Relaxed structures: RuRh3Al4

In RuRh3Al4, every Al atom was replaced by Ga or Pt. Each began in the structure of RuRh3Al4, and the atoms and the lattice relaxed within its symmetry.

RuRh3Al4 (P4/mmm), relaxed in r2SCAN (our DFT code):
{"group": "P4/mmm", "cell": {"a": 2.981, "c": 11.886}, "sites": [["Al", "2h", 0.5, 0.5, 0.1199], ["Al", "2h", 0.5, 0.5, 0.3734], ["Rh", "1b", 0, 0, 0.5], ["Rh", "2g", 0, 0, 0.2514], ["Ru", "1a", 0, 0, 0]]}

RuRh3Al4 (P4/mmm), relaxed in PBEsol (our DFT code):
{"group": "P4/mmm", "cell": {"a": 2.974, "c": 11.871}, "sites": [["Al", "2h", 0.5, 0.5, 0.1204], ["Al", "2h", 0.5, 0.5, 0.3735], ["Rh", "1b", 0, 0, 0.5], ["Rh", "2g", 0, 0, 0.2514], ["Ru", "1a", 0, 0, 0]]}

RuRh3Al4 (P4/mmm), relaxed in AM05 (VASP):
{"group": "P4/mmm", "cell": {"a": 2.971, "c": 11.863}, "sites": [["Al", "2h", 0.5, 0.5, 0.1205], ["Al", "2h", 0.5, 0.5, 0.3735], ["Rh", "1b", 0, 0, 0.5], ["Rh", "2g", 0, 0, 0.2514], ["Ru", "1a", 0, 0, 0]]}

RuRh3Al4 (P4/mmm), relaxed in revTPSS (VASP):
{"group": "P4/mmm", "cell": {"a": 2.98, "c": 11.89}, "sites": [["Al", "2h", 0.5, 0.5, 0.1202], ["Al", "2h", 0.5, 0.5, 0.3735], ["Rh", "1b", 0, 0, 0.5], ["Rh", "2g", 0, 0, 0.2512], ["Ru", "1a", 0, 0, 0]]}

RuRh3Al4 (P4/mmm), relaxed in rMS-RPBEl (VASP):
{"group": "P4/mmm", "cell": {"a": 2.99, "c": 11.928}, "sites": [["Al", "2h", 0.5, 0.5, 0.1202], ["Al", "2h", 0.5, 0.5, 0.3734], ["Rh", "1b", 0, 0, 0.5], ["Rh", "2g", 0, 0, 0.2511], ["Ru", "1a", 0, 0, 0]]}

RuRh3Al4 (P4/mmm), relaxed in HSE06 (our DFT code):
{"group": "P4/mmm", "cell": {"a": 2.973, "c": 11.839}, "sites": [["Al", "2h", 0.5, 0.5, 0.1184], ["Al", "2h", 0.5, 0.5, 0.3731], ["Rh", "1b", 0, 0, 0.5], ["Rh", "2g", 0, 0, 0.2513], ["Ru", "1a", 0, 0, 0]]}

RuRh3Al4 (P4/mmm), relaxed in HSE12 (our DFT code):
{"group": "P4/mmm", "cell": {"a": 2.967, "c": 11.816}, "sites": [["Al", "2h", 0.5, 0.5, 0.1182], ["Al", "2h", 0.5, 0.5, 0.3731], ["Rh", "1b", 0, 0, 0.5], ["Rh", "2g", 0, 0, 0.2513], ["Ru", "1a", 0, 0, 0]]}

RuRh3Ga4 (P4/mmm), relaxed in PBEsol (our DFT code):
{"group": "P4/mmm", "cell": {"a": 2.996, "c": 11.932}, "sites": [["Ga", "2h", 0.5, 0.5, 0.1209], ["Ga", "2h", 0.5, 0.5, 0.3735], ["Rh", "1b", 0, 0, 0.5], ["Rh", "2g", 0, 0, 0.2515], ["Ru", "1a", 0, 0, 0]]}

RuRh3Ga4 (P4/mmm), relaxed in AM05 (VASP):
{"group": "P4/mmm", "cell": {"a": 2.992, "c": 11.92}, "sites": [["Ga", "2h", 0.5, 0.5, 0.1209], ["Ga", "2h", 0.5, 0.5, 0.3735], ["Rh", "1b", 0, 0, 0.5], ["Rh", "2g", 0, 0, 0.2515], ["Ru", "1a", 0, 0, 0]]}

RuRh3Ga4 (P4/mmm), relaxed in revTPSS (VASP):
{"group": "P4/mmm", "cell": {"a": 2.998, "c": 11.939}, "sites": [["Ga", "2h", 0.5, 0.5, 0.1208], ["Ga", "2h", 0.5, 0.5, 0.3734], ["Rh", "1b", 0, 0, 0.5], ["Rh", "2g", 0, 0, 0.2513], ["Ru", "1a", 0, 0, 0]]}

RuRh3Ga4 (P4/mmm), relaxed in rMS-RPBEl (VASP):
{"group": "P4/mmm", "cell": {"a": 3.009, "c": 11.999}, "sites": [["Ga", "2h", 0.5, 0.5, 0.1203], ["Ga", "2h", 0.5, 0.5, 0.3718], ["Rh", "1b", 0, 0, 0.5], ["Rh", "2g", 0, 0, 0.2506], ["Ru", "1a", 0, 0, 0]]}

RuRh3Ga4 (P4/mmm), relaxed in HSE06 (our DFT code):
{"group": "P4/mmm", "cell": {"a": 3.002, "c": 11.925}, "sites": [["Ga", "2h", 0.5, 0.5, 0.1194], ["Ga", "2h", 0.5, 0.5, 0.373], ["Rh", "1b", 0, 0, 0.5], ["Rh", "2g", 0, 0, 0.2518], ["Ru", "1a", 0, 0, 0]]}

RuRh3Ga4 (P4/mmm), relaxed in HSE12 (our DFT code):
{"group": "P4/mmm", "cell": {"a": 2.996, "c": 11.9}, "sites": [["Ga", "2h", 0.5, 0.5, 0.1192], ["Ga", "2h", 0.5, 0.5, 0.373], ["Rh", "1b", 0, 0, 0.5], ["Rh", "2g", 0, 0, 0.2518], ["Ru", "1a", 0, 0, 0]]}

RuRh3Pt4 (P4/mmm), unstable to distortion according to a learned potential, relaxed in PBEsol (our DFT code):
{"group": "P4/mmm", "cell": {"a": 3.295, "c": 10.682}, "sites": [["Pt", "2h", 0.5, 0.5, 0.1242], ["Pt", "2h", 0.5, 0.5, 0.3749], ["Rh", "1b", 0, 0, 0.5], ["Rh", "2g", 0, 0, 0.2488], ["Ru", "1a", 0, 0, 0]]}

RuRh3Pt4 (P4/mmm), unstable to distortion according to a learned potential, relaxed in AM05 (VASP):
{"group": "P4/mmm", "cell": {"a": 3.285, "c": 10.665}, "sites": [["Pt", "2h", 0.5, 0.5, 0.1242], ["Pt", "2h", 0.5, 0.5, 0.3749], ["Rh", "1b", 0, 0, 0.5], ["Rh", "2g", 0, 0, 0.2488], ["Ru", "1a", 0, 0, 0]]}

RuRh3Pt4 (P4/mmm), unstable to distortion according to a learned potential, relaxed in revTPSS (VASP):
{"group": "P4/mmm", "cell": {"a": 3.294, "c": 10.737}, "sites": [["Pt", "2h", 0.5, 0.5, 0.1242], ["Pt", "2h", 0.5, 0.5, 0.3749], ["Rh", "1b", 0, 0, 0.5], ["Rh", "2g", 0, 0, 0.2489], ["Ru", "1a", 0, 0, 0]]}

RuRh3Pt4 (P4/mmm), unstable to distortion according to a learned potential, relaxed in HSE06 (our DFT code):
{"group": "P4/mmm", "cell": {"a": 3.301, "c": 10.655}, "sites": [["Pt", "2h", 0.5, 0.5, 0.1234], ["Pt", "2h", 0.5, 0.5, 0.3748], ["Rh", "1b", 0, 0, 0.5], ["Rh", "2g", 0, 0, 0.2475], ["Ru", "1a", 0, 0, 0]]}

RuRh3Pt4 (P4/mmm), unstable to distortion according to a learned potential, relaxed in HSE12 (our DFT code):
{"group": "P4/mmm", "cell": {"a": 3.296, "c": 10.638}, "sites": [["Pt", "2h", 0.5, 0.5, 0.1233], ["Pt", "2h", 0.5, 0.5, 0.3749], ["Rh", "1b", 0, 0, 0.5], ["Rh", "2g", 0, 0, 0.2469], ["Ru", "1a", 0, 0, 0]]}

RuRh3Pt4 (P4/mmm), held on the lattice of RuRh3Al4, relaxed in r2SCAN (our DFT code):
{"group": "P4/mmm", "cell": {"a": 2.981, "c": 11.887}, "sites": [["Pt", "2h", 0.5, 0.5, 0.1256], ["Pt", "2h", 0.5, 0.5, 0.3753], ["Rh", "1b", 0, 0, 0.5], ["Rh", "2g", 0, 0, 0.2503], ["Ru", "1a", 0, 0, 0]]}

RuRh3Pt4 (P4/mmm), held on the lattice of RuRh3Al4, relaxed in PBEsol (our DFT code):
{"group": "P4/mmm", "cell": {"a": 2.974, "c": 11.871}, "sites": [["Pt", "2h", 0.5, 0.5, 0.1255], ["Pt", "2h", 0.5, 0.5, 0.3752], ["Rh", "1b", 0, 0, 0.5], ["Rh", "2g", 0, 0, 0.2503], ["Ru", "1a", 0, 0, 0]]}

RuRh3Pt4 (P4/mmm), held on the lattice of RuRh3Al4, relaxed in AM05 (VASP):
{"group": "P4/mmm", "cell": {"a": 2.971, "c": 11.863}, "sites": [["Pt", "2h", 0.5, 0.5, 0.1255], ["Pt", "2h", 0.5, 0.5, 0.3752], ["Rh", "1b", 0, 0, 0.5], ["Rh", "2g", 0, 0, 0.2503], ["Ru", "1a", 0, 0, 0]]}

RuRh3Pt4 (P4/mmm), held on the lattice of RuRh3Al4, relaxed in revTPSS (VASP):
{"group": "P4/mmm", "cell": {"a": 2.98, "c": 11.89}, "sites": [["Pt", "2h", 0.5, 0.5, 0.1256], ["Pt", "2h", 0.5, 0.5, 0.3753], ["Rh", "1b", 0, 0, 0.5], ["Rh", "2g", 0, 0, 0.2503], ["Ru", "1a", 0, 0, 0]]}

RuRh3Pt4 (P4/mmm), held on the lattice of RuRh3Al4, relaxed in HSE06 (our DFT code):
{"group": "P4/mmm", "cell": {"a": 2.973, "c": 11.839}, "sites": [["Pt", "2h", 0.5, 0.5, 0.1256], ["Pt", "2h", 0.5, 0.5, 0.3747], ["Rh", "1b", 0, 0, 0.5], ["Rh", "2g", 0, 0, 0.2494], ["Ru", "1a", 0, 0, 0]]}

RuRh3Pt4 (P4/mmm), held on the lattice of RuRh3Al4, relaxed in HSE12 (our DFT code):
{"group": "P4/mmm", "cell": {"a": 2.968, "c": 11.816}, "sites": [["Pt", "2h", 0.5, 0.5, 0.1255], ["Pt", "2h", 0.5, 0.5, 0.3745], ["Rh", "1b", 0, 0, 0.5], ["Rh", "2g", 0, 0, 0.2492], ["Ru", "1a", 0, 0, 0]]}
